Relaxed crystal structures

Cs2Pd3Te4 (Fmmm), relaxed in HSE06:
{"group": "Fmmm", "cell": {"a": 6.97, "b": 11.937, "c": 15.215}, "sites": [["Cs", "8i", 0, 0, 0.1468], ["Pd", "4b", 0, 0, 0.5], ["Pd", "8e", 0.25, 0.25, 0], ["Te", "16m", 0, 0.3327, 0.1119]]}

Cs2PdTe (Cmcm), relaxed in HSE06:
{"group": "Cmcm", "cell": {"a": 11.46, "b": 7.812, "c": 7.173}, "sites": [["Cs", "8g", 0.3337, 0.1874, 0.25], ["Pd", "4a", 0, 0, 0], ["Te", "4c", 0, 0.2446, 0.25]]}

K2PdTe (Cmcm), relaxed in HSE06:
{"group": "Cmcm", "cell": {"a": 10.267, "b": 7.751, "c": 6.434}, "sites": [["K", "8g", 0.3297, 0.17, 0.25], ["Pd", "4a", 0, 0, 0], ["Te", "4c", 0, 0.2664, 0.25]]}

Cs2Pd3HfTe6 (R-3m), relaxed in HSE06:
{"group": "R-3m", "cell": {"a": 7.901, "c": 22.99}, "sites": [["Cs", "6c", 0, 0, 0.2058], ["Hf", "3a", 0, 0, 0], ["Pd", "9e", 0.5, 0, 0], ["Te", "18h", 0.1792, 0.8208, 0.0653]]}

Rb2Pd3Te4 (Fmmm), relaxed in HSE06:
{"group": "Fmmm", "cell": {"a": 6.861, "b": 11.852, "c": 14.513}, "sites": [["Rb", "8i", 0, 0, 0.1432], ["Pd", "4b", 0, 0, 0.5], ["Pd", "8e", 0.25, 0.25, 0], ["Te", "16m", 0, 0.3335, 0.1188]]}

K2Pd3Te4 (Fddd), relaxed in HSE06:
{"group": "Fddd", "origin": 1, "cell": {"a": 6.824, "b": 11.69, "c": 27.859}, "sites": [["K", "16g", 0, 0, 0.0706], ["Pd", "8b", 0, 0, 0.5], ["Pd", "16g", 0, 0, 0.2518], ["Te", "32h", 0.0095, 0.3323, 0.0625]]}

Tl2Pd3Te4 (Fddd), relaxed in HSE06:
{"group": "Fddd", "origin": 1, "cell": {"a": 6.965, "b": 11.472, "c": 25.814}, "sites": [["Tl", "16g", 0, 0, 0.066], ["Pd", "8b", 0, 0, 0.5], ["Pd", "16g", 0, 0, 0.253], ["Te", "32h", 0.0145, 0.3287, 0.0673]]}

K2Pd3Te4 (P6222), relaxed in HSE06:
{"group": "P6_222", "cell": {"a": 6.783, "c": 20.986}, "sites": [["K", "6f", 0.5, 0, 0.0942], ["Pd", "3a", 0, 0, 0], ["Pd", "6f", 0.5, 0, 0.3357], ["Te", "12k", 0.8233, 0.6661, 0.083]]}

K2Pd3Te4 (P4/nmm), relaxed in HSE06:
{"group": "P4/nmm", "origin": 1, "cell": {"a": 9.121, "c": 7.715}, "sites": [["K", "4e", 0.25, 0.25, 0.5], ["Pd", "2c", 0, 0.5, 0.2109], ["Pd", "4d", 0.25, 0.25, 0], ["Te", "8i", 0, 0.2167, 0.171]]}
